Relaxed structures from a DFT study of interstitial N at the 30° Shockley partial in Si (Fd-3m)

They can include metastable forms and reference structures, such as a clean host or a free molecule. Learned potentials proposed many of the starting structures, and made any amorphous part.

The defect in the dipole's cell (NSi576, charge -1), relaxed in r2SCAN:
577
Lattice="20.5541 -18.8822 0.9265 19.5229 18.8822 -0.7957 0 0 15.3992" pbc="T T T"
Si 11.991 9.035 -0.319
Si 27.568 9.821 -0.253
Si 25.385 6.668 -0.157
Si 25.362 9.018 -0.176
Si 14.234 9.809 -0.211
Si 14.261 12.175 -0.198
Si 16.549 3.534 -0.08
Si 23.229 3.528 -0.051
Si 16.498 5.89 -0.15
Si 23.174 5.881 -0.113
Si 18.723 6.669 -0.118
Si 18.705 9.026 -0.14
Si 20.929 9.808 -0.132
Si 20.938 12.165 -0.111
Si 16.505 12.95 -0.132
Si 23.158 12.951 -0.133
Si 16.568 15.307 -0.068
Si 23.196 15.307 -0.073
Si 21.021 2.739 -0.034
Si 18.812 16.106 -0.037
Si 12.379 -0.412 0.141
Si 18.916 -0.399 0.089
Si 14.549 0.389 0.072
Si 21.122 0.385 0.078
Si 12.423 -2.78 0.265
Si 25.769 -2.745 0.268
Si 28.093 -6.656 0.406
Si 10.288 -6.037 0.434
Si 10.285 -3.728 0.434
Si 30.329 -5.829 0.505
Si 30.342 -3.436 0.452
Si 8.048 -6.728 0.558
Si 5.879 -2.768 0.667
Si 32.63 -2.729 0.791
Si 5.958 -0.388 0.838
Si 3.796 0.411 0.921
Si 39.6 -0.41 1.02
Si 37.422 0.394 1.048
Si 32.904 -0.386 1.136
Si 4.066 2.765 1.151
Si 6.334 3.531 1.236
Si 6.377 5.896 1.315
Si 33.129 3.606 1.428
Si 33.139 5.943 1.476
Si 8.626 6.651 1.516
Si 28.707 6.704 1.632
Si 28.689 9.045 1.641
Si 10.874 9.85 1.58
Si 9.187 -0.624 1.713
Si 10.95 2.695 1.679
Si 30.949 2.819 1.713
Si 13.135 5.882 1.68
Si 15.356 9.033 1.732
Si 13.173 3.518 1.763
Si 26.557 3.535 1.821
Si 19.842 5.881 1.816
Si 26.508 5.889 1.756
Si 15.366 6.671 1.759
Si 22.06 6.664 1.809
Si 22.037 9.017 1.789
Si 17.589 9.812 1.78
Si 24.253 9.799 1.756
Si 24.254 12.149 1.774
Si 17.606 12.171 1.802
Si 19.837 12.954 1.821
Si 17.68 2.744 1.867
Si 24.356 2.742 1.872
Si 19.897 3.526 1.878
Si 19.889 15.312 1.888
Si 22.115 16.108 1.874
Si 15.597 -0.401 2.044
Si 22.281 -0.4 1.991
Si 28.944 -0.366 2.033
Si 11.246 0.368 2.036
Si 17.802 0.391 2.009
Si 24.49 0.389 1.969
Si 17.971 -16.121 2.079
Si 20.194 -15.321 2.062
Si 20.241 -12.964 2.14
Si 20.18 -3.536 2.116
Si 15.725 -2.756 2.129
Si 22.397 -2.753 2.125
Si 15.826 -12.16 2.197
Si 22.47 -12.178 2.16
Si 15.823 -9.812 2.225
Si 22.488 -9.818 2.193
Si 18.038 -9.028 2.188
Si 24.72 -9.038 2.243
Si 18.016 -6.675 2.178
Si 24.713 -6.675 2.225
Si 13.57 -5.91 2.241
Si 20.233 -5.89 2.17
Si 13.528 -3.556 2.191
Si 26.914 -3.523 2.23
Si 11.387 -9.069 2.347
Si 26.945 -5.887 2.306
Si 9.171 -2.884 2.324
Si 29.143 -2.706 2.32
Si 31.074 0.543 2.328
Si 29.201 -9.848 2.403
Si 11.375 -6.731 2.369
Si 31.447 -6.648 2.469
Si 6.942 -5.954 2.499
Si 6.962 -3.616 2.541
Si 33.705 -5.908 2.643
Si 33.751 -3.549 2.715
Si 7.259 0.367 2.69
Si 36.028 -2.785 2.79
Si 2.731 -0.405 2.841
Si 0.543 0.397 2.883
Si 34.285 0.386 2.927
Si 36.404 -0.442 2.965
Si 7.479 2.708 3.145
Si 34.207 2.746 3.292
Si 32.024 6.71 3.419
Si 9.748 3.435 3.534
Si 9.753 5.827 3.476
Si 11.991 9.035 3.532
Si 29.804 3.671 3.595
Si 29.793 5.989 3.562
Si 11.987 6.653 3.578
Si 14.23 9.818 3.645
Si 27.58 9.812 3.587
Si 14.318 2.737 3.729
Si 16.494 5.885 3.7
Si 23.182 5.881 3.732
Si 18.721 6.666 3.731
Si 25.394 6.671 3.685
Si 18.705 9.024 3.708
Si 25.368 9.022 3.67
Si 20.93 9.808 3.716
Si 14.251 12.188 3.663
Si 20.945 12.165 3.736
Si 16.495 12.957 3.73
Si 23.168 12.952 3.713
Si 21.028 2.741 3.811
Si 27.656 2.759 3.753
Si 16.544 3.526 3.771
Si 23.237 3.527 3.791
Si 16.548 15.316 3.804
Si 23.217 15.31 3.771
Si 18.79 16.108 3.825
Si 18.956 -0.397 3.924
Si 25.56 -0.399 3.931
Si 21.16 0.387 3.908
Si 27.745 0.397 3.904
Si 21.278 -16.117 3.98
Si 16.884 -15.322 4.031
Si 23.519 -15.322 4.01
Si 19.056 -2.752 4.03
Si 12.228 -0.429 4.045
N 31.496 0.286 4.011
Si 14.44 0.386 3.95
Si 16.918 -12.964 4.103
Si 23.575 -12.963 4.089
Si 19.136 -12.176 4.076
Si 19.145 -9.819 4.109
Si 21.368 -9.034 4.115
Si 21.351 -6.677 4.103
Si 16.902 -5.895 4.104
Si 23.576 -5.897 4.133
Si 16.849 -3.542 4.053
Si 23.529 -3.539 4.071
Si 12.417 -2.776 4.121
Si 25.75 -2.749 4.117
Si 25.817 -12.188 4.157
Si 12.505 -9.841 4.242
Si 25.842 -9.821 4.182
Si 14.711 -9.035 4.16
Si 14.692 -6.686 4.154
Si 28.081 -9.038 4.3
Si 28.09 -6.66 4.259
Si 10.245 -5.917 4.29
Si 10.226 -3.555 4.296
Si 30.333 -3.442 4.306
Si 8.045 -6.724 4.405
Si 30.323 -5.83 4.361
Si 5.92 -2.791 4.508
Si 32.625 -2.755 4.632
Si 6.137 -0.429 4.629
Si 32.969 -0.416 4.672
Si 3.93 0.392 4.732
Si 39.511 -0.407 4.927
Si 37.321 0.387 4.984
Si 4.085 2.756 4.992
Si 6.347 3.521 5.071
Si 33.097 3.598 5.248
Si 6.385 5.889 5.156
Si 33.132 5.937 5.313
Si 8.631 6.648 5.362
Si 10.874 9.848 5.43
Si 10.924 2.681 5.543
Si 30.862 2.961 5.539
Si 13.127 5.871 5.533
Si 28.693 6.723 5.515
Si 28.684 9.058 5.505
Si 30.871 0.673 5.639
Si 13.159 3.503 5.617
Si 26.498 5.898 5.612
Si 15.361 6.662 5.608
Si 15.355 9.026 5.58
Si 22.037 9.016 5.637
Si 17.589 9.806 5.629
Si 24.253 9.797 5.604
Si 24.25 12.146 5.627
Si 17.61 12.166 5.649
Si 17.685 2.744 5.713
Si 24.342 2.744 5.729
Si 19.901 3.527 5.723
Si 26.538 3.546 5.67
Si 19.845 5.881 5.662
Si 22.062 6.663 5.655
Si 19.841 12.952 5.668
Si 19.896 15.31 5.73
Si 22.125 16.107 5.715
Si 15.633 -0.402 5.848
Si 17.829 0.392 5.829
Si 24.446 0.388 5.845
Si 17.956 -16.126 5.936
Si 20.181 -15.323 5.92
Si 22.25 -0.402 5.862
Si 28.821 -0.354 5.876
Si 20.234 -12.966 5.994
Si 15.818 -12.163 6.042
Si 22.462 -12.177 6.014
Si 22.483 -9.819 6.044
Si 18.035 -9.03 6.039
Si 18.013 -6.677 6.032
Si 20.229 -5.894 6.022
Si 13.535 -3.558 6.039
Si 20.175 -3.538 5.968
Si 15.732 -2.756 5.97
Si 22.391 -2.756 5.977
Si 11.094 0.349 5.986
Si 15.82 -9.814 6.076
Si 24.715 -9.037 6.095
Si 24.708 -6.675 6.074
Si 13.576 -5.911 6.082
Si 26.907 -3.519 6.075
Si 11.386 -9.07 6.172
Si 11.378 -6.734 6.17
Si 26.938 -5.884 6.153
Si 29.131 -2.686 6.164
Si 29.201 -9.851 6.251
Si 31.443 -6.652 6.319
Si 9.146 -2.875 6.302
Si 6.936 -5.958 6.353
Si 6.945 -3.622 6.42
Si 33.688 -5.884 6.505
Si 33.731 -3.514 6.579
Si 35.99 -2.74 6.648
Si 2.784 -0.405 6.643
Si 7.098 0.394 6.643
Si 0.592 0.396 6.698
Si 36.083 -0.365 6.849
Si 33.783 0.409 6.814
Si 9.147 -0.622 6.956
Si 7.45 2.725 7.015
Si 34.125 2.749 7.137
Si 9.746 5.832 7.329
Si 32.022 6.716 7.267
Si 9.734 3.443 7.39
Si 29.795 5.985 7.443
Si 11.985 6.652 7.428
Si 11.992 9.032 7.38
Si 27.566 9.825 7.44
Si 29.788 3.658 7.485
Si 16.501 5.888 7.549
Si 25.38 6.672 7.54
Si 25.361 9.021 7.522
Si 14.232 9.815 7.49
Si 14.256 12.184 7.501
Si 14.333 2.736 7.575
Si 27.631 2.78 7.61
Si 16.553 3.532 7.618
Si 23.224 3.528 7.646
Si 23.171 5.881 7.585
Si 18.727 6.667 7.58
Si 18.708 9.024 7.558
Si 20.932 9.806 7.566
Si 20.94 12.163 7.587
Si 23.161 12.949 7.565
Si 16.498 12.964 7.567
Si 16.555 15.326 7.627
Si 23.197 15.305 7.625
Si 21.017 2.74 7.664
Si 18.8 16.109 7.665
Si 21.29 -16.119 7.823
Si 12.384 -0.412 7.839
Si 18.916 -0.399 7.786
Si 25.547 -0.399 7.796
Si 14.555 0.389 7.769
Si 21.121 0.386 7.772
Si 27.717 0.427 7.76
Si 16.836 -15.346 7.878
Si 23.529 -15.325 7.851
Si 23.58 -12.966 7.932
Si 19.12 -12.187 7.926
Si 16.841 -3.539 7.905
Si 23.524 -3.541 7.922
Si 19.049 -2.752 7.882
Si 16.897 -12.982 7.95
Si 25.822 -12.194 8.001
Si 19.139 -9.827 7.959
Si 25.843 -9.825 8.029
Si 14.705 -9.035 8.011
Si 21.363 -9.04 7.966
Si 14.682 -6.685 8.006
Si 21.348 -6.681 7.954
Si 16.892 -5.893 7.955
Si 23.573 -5.899 7.984
Si 12.425 -2.78 7.964
Si 25.745 -2.749 7.966
Si 12.492 -9.821 8.093
Si 28.081 -9.041 8.149
Si 28.084 -6.661 8.105
Si 10.289 -6.037 8.133
Si 10.286 -3.728 8.133
Si 30.317 -5.833 8.206
Si 30.321 -3.445 8.15
Si 8.048 -6.726 8.254
Si 5.881 -2.773 8.365
Si 32.582 -2.704 8.494
Si 5.959 -0.392 8.54
Si 3.795 0.409 8.625
Si 39.535 -0.405 8.732
Si 37.334 0.389 8.748
Si 32.763 -0.347 8.832
Si 4.066 2.764 8.851
Si 6.334 3.531 8.936
Si 6.377 5.895 9.014
Si 33.103 3.598 9.111
Si 33.126 5.938 9.168
Si 8.626 6.649 9.216
Si 10.875 9.844 9.277
Si 9.191 -0.625 9.41
Si 10.952 2.694 9.378
Si 30.889 2.895 9.384
Si 13.137 5.881 9.379
Si 28.675 6.762 9.359
Si 15.358 9.031 9.428
Si 28.675 9.088 9.357
Si 13.176 3.517 9.462
Si 26.525 3.556 9.531
Si 19.843 5.88 9.516
Si 26.491 5.909 9.465
Si 15.368 6.669 9.456
Si 22.061 6.663 9.511
Si 22.038 9.016 9.49
Si 17.59 9.813 9.477
Si 24.254 9.8 9.457
Si 24.255 12.148 9.473
Si 17.607 12.174 9.495
Si 19.838 12.955 9.518
Si 17.681 2.743 9.568
Si 24.332 2.748 9.583
Si 19.898 3.525 9.579
Si 19.89 15.313 9.581
Si 22.116 16.107 9.572
Si 15.601 -0.4 9.744
Si 22.24 -0.403 9.71
Si 28.8 -0.376 9.696
Si 11.25 0.368 9.734
Si 17.807 0.391 9.711
Si 24.429 0.393 9.697
Si 17.955 -16.129 9.77
Si 20.182 -15.326 9.759
Si 20.234 -12.969 9.838
Si 20.174 -3.54 9.818
Si 15.727 -2.754 9.829
Si 22.39 -2.756 9.829
Si 15.815 -12.167 9.891
Si 22.464 -12.182 9.859
Si 15.818 -9.817 9.923
Si 22.483 -9.822 9.893
Si 18.033 -9.032 9.887
Si 24.715 -9.042 9.942
Si 18.012 -6.679 9.878
Si 24.705 -6.68 9.925
Si 13.571 -5.906 9.941
Si 20.228 -5.894 9.871
Si 13.529 -3.553 9.891
Si 26.895 -3.527 9.929
Si 30.868 0.619 9.929
Si 11.386 -9.064 10.05
Si 26.936 -5.89 10.004
Si 9.173 -2.885 10.024
Si 29.12 -2.705 10.01
Si 29.2 -9.85 10.101
Si 11.376 -6.726 10.07
Si 31.448 -6.655 10.16
Si 6.944 -5.957 10.2
Si 6.964 -3.619 10.241
Si 33.697 -5.895 10.34
Si 33.741 -3.528 10.399
Si 7.264 0.366 10.387
Si 36.013 -2.769 10.489
Si 2.72 -0.406 10.538
Si 0.528 0.398 10.574
Si 36.279 -0.412 10.677
Si 34.105 0.38 10.701
Si 7.481 2.707 10.844
Si 34.192 2.754 10.98
Si 32.026 6.711 11.119
Si 9.75 3.434 11.233
Si 9.754 5.826 11.175
Si 11.993 9.032 11.229
Si 29.79 3.717 11.286
Si 29.784 6.027 11.267
Si 11.989 6.651 11.276
Si 14.232 9.816 11.339
Si 27.575 9.825 11.309
Si 14.319 2.737 11.43
Si 27.65 2.773 11.446
Si 16.495 5.884 11.399
Si 23.178 5.884 11.441
Si 18.721 6.666 11.43
Si 25.387 6.68 11.397
Si 18.706 9.024 11.405
Si 25.364 9.029 11.377
Si 20.931 9.808 11.415
Si 14.254 12.184 11.351
Si 20.946 12.165 11.433
Si 16.497 12.956 11.422
Si 23.169 12.951 11.412
Si 21.023 2.741 11.519
Si 16.544 3.526 11.471
Si 23.229 3.53 11.505
Si 16.553 15.316 11.488
Si 23.22 15.309 11.469
Si 18.794 16.106 11.519
Si 18.949 -0.397 11.637
Si 25.523 -0.397 11.647
Si 21.15 0.388 11.632
Si 27.696 0.406 11.599
Si 21.274 -16.118 11.676
Si 16.877 -15.323 11.721
Si 23.516 -15.323 11.708
Si 19.055 -2.751 11.733
Si 12.229 -0.429 11.745
Si 14.441 0.386 11.65
Si 16.912 -12.966 11.798
Si 23.574 -12.963 11.787
Si 19.132 -12.177 11.773
Si 19.143 -9.82 11.808
Si 21.366 -9.036 11.815
Si 21.349 -6.679 11.804
Si 16.901 -5.895 11.804
Si 23.574 -5.899 11.835
Si 16.848 -3.542 11.754
Si 23.524 -3.542 11.775
Si 12.417 -2.775 11.821
Si 25.744 -2.746 11.82
Si 25.816 -12.187 11.856
Si 12.507 -9.839 11.943
Si 25.843 -9.82 11.881
Si 14.712 -9.034 11.859
Si 14.692 -6.684 11.853
Si 28.083 -9.038 11.998
Si 28.092 -6.658 11.954
Si 10.245 -5.914 11.993
Si 30.33 -5.837 12.049
Si 10.227 -3.554 11.997
Si 30.344 -3.448 11.99
Si 8.042 -6.715 12.117
Si 5.923 -2.792 12.207
Si 32.636 -2.733 12.328
Si 6.142 -0.43 12.323
Si 3.937 0.392 12.421
Si 30.938 0.609 12.4
Si 33.006 -0.398 12.627
Si 39.502 -0.407 12.617
Si 37.309 0.395 12.661
Si 4.086 2.756 12.689
Si 6.348 3.521 12.768
Si 33.136 3.604 12.938
Si 6.386 5.889 12.855
Si 33.139 5.942 13.017
Si 30.938 2.852 13.104
Si 8.631 6.648 13.06
Si 10.875 9.845 13.127
Si 10.924 2.681 13.243
Si 13.126 5.872 13.233
Si 28.703 6.712 13.236
Si 28.689 9.052 13.22
Si 13.159 3.503 13.317
Si 26.502 5.897 13.316
Si 15.361 6.662 13.306
Si 15.355 9.025 13.276
Si 22.035 9.018 13.34
Si 17.59 9.805 13.326
Si 24.25 9.8 13.309
Si 24.248 12.149 13.33
Si 17.612 12.164 13.343
Si 29.008 -0.349 13.437
Si 17.682 2.745 13.416
Si 24.352 2.743 13.437
Si 19.897 3.528 13.429
Si 26.55 3.545 13.375
Si 19.842 5.883 13.365
Si 22.058 6.666 13.36
Si 19.843 12.952 13.365
Si 19.901 15.309 13.424
Si 22.129 16.108 13.411
Si 17.821 0.393 13.536
Si 17.954 -16.119 13.631
Si 20.182 -15.32 13.617
Si 15.627 -0.402 13.551
Si 22.262 -0.401 13.581
Si 24.466 0.389 13.578
Si 20.235 -12.963 13.692
Si 15.825 -12.161 13.74
Si 22.464 -12.174 13.712
Si 22.487 -9.814 13.743
Si 18.037 -9.028 13.739
Si 18.014 -6.675 13.732
Si 20.231 -5.892 13.723
Si 13.534 -3.559 13.74
Si 20.176 -3.537 13.67
Si 15.73 -2.756 13.671
Si 22.393 -2.754 13.682
Si 11.093 0.349 13.685
Si 15.822 -9.812 13.774
Si 24.72 -9.033 13.794
Si 24.717 -6.669 13.774
Si 13.575 -5.912 13.783
Si 26.924 -3.508 13.775
Si 29.162 -2.688 13.847
Si 29.202 -9.851 13.949
Si 11.388 -9.072 13.874
Si 11.378 -6.735 13.871
Si 26.951 -5.877 13.851
Si 31.446 -6.654 14.015
Si 9.146 -2.873 14.003
Si 6.933 -5.952 14.061
Si 6.944 -3.616 14.123
Si 33.697 -5.904 14.197
Si 33.742 -3.54 14.266
Si 36.004 -2.769 14.348
Si 2.799 -0.405 14.329
Si 7.098 0.395 14.34
Si 0.612 0.399 14.376
Si 36.188 -0.403 14.575
Si 33.99 0.426 14.624
Si 9.146 -0.621 14.656
Si 7.45 2.725 14.714
Si 34.167 2.783 14.848
Si 9.746 5.832 15.029
Si 32.034 6.709 14.97
Si 9.733 3.444 15.089
Si 29.88 3.512 15.137
Si 29.842 5.882 15.114
Si 11.983 6.654 15.128
Si 14.33 2.737 15.276
Si 27.678 2.762 15.294
Si 27.914 0.423 15.413
Si 21.294 -16.116 15.52
Si 23.532 -15.323 15.548
Si 25.681 -0.391 15.477
Si 16.869 -15.32 15.582
Si 23.582 -12.963 15.63
Si 19.133 -12.175 15.627
Si 16.84 -3.539 15.605
Si 23.539 -3.532 15.621
Si 19.048 -2.752 15.583
Si 16.911 -12.962 15.652
Si 25.824 -12.191 15.7
Si 19.146 -9.817 15.659
Si 25.847 -9.822 15.728
Si 14.707 -9.038 15.711
Si 21.37 -9.031 15.665
Si 14.682 -6.688 15.706
Si 21.357 -6.674 15.653
Si 16.892 -5.894 15.655
Si 23.585 -5.891 15.684
Si 12.494 -9.826 15.793
Si 28.085 -9.037 15.847
